Relaxed surfaces of HgSmW2O8 (P-1)

Miller indices refer to the conventional cell with roughly a = 5.2 Å, b = 6.8 Å, c = 11.3 Å, alpha = 86.8°, beta = 96.7°, gamma = 68.8°. A slab's termination, or an adsorbate's site, needn't be the most stable one. Unless it was free, the lattice is the bulk crystal's, which may come from another functional.

A (01-1) slab (4 Hg, 32 O, 4 Sm and 8 W atoms), relaxed in r2SCAN with the first 24 atoms held:
48
Lattice="5.2046 0 0 -1.4226 13.3313 0 0 0 29.4776" pbc="T T F"
O 0.852 12.691 12.614
Sm 2.198 8.616 12.794
Hg 4.323 2.295 12.893
O 3.026 10.957 12.937
O 3.728 6.791 13.08
O 0.306 9.967 13.396
W 2.118 12.322 13.803
O 4.306 0.592 14.138
O 0.335 4.709 14.136
O 2.968 4.592 14.311
W -0.537 6.208 14.467
O 0.836 7.414 14.544
O 3.282 8.974 14.934
W -0.55 10.179 15.011
O 1.15 11.795 15.167
O 1.234 2.464 15.34
O 3.783 11.679 15.341
W 2 4.065 15.675
O 3.812 6.42 16.082
O 0.39 9.596 16.397
O 1.092 5.43 16.541
Hg 1.217 0.761 16.584
Sm 1.919 7.772 16.683
O 3.266 3.696 16.864
O 1.885 9.964 7.695
O 4.09 8.467 8.739
O 1.446 7.675 9.147
W 2.578 9.429 9.144
O 3.299 11.007 9.751
O 4.408 5.989 10.031
W 0.003 7.601 10.249
O 1.238 9.574 10.659
O 3.946 8.756 11.217
Hg 4.326 4.358 11.332
Sm -0.375 10.946 11.34
O 0.894 7.114 11.731
O 3.224 9.274 17.746
Sm 4.493 5.442 18.138
Hg -0.208 12.03 18.145
O 0.172 7.631 18.261
O 2.88 6.813 18.818
W 4.115 8.786 19.229
O -0.29 10.399 19.446
O 0.819 5.38 19.726
W 1.54 6.958 20.334
O 2.672 8.713 20.331
O 0.028 7.92 20.739
O 2.232 6.423 21.783
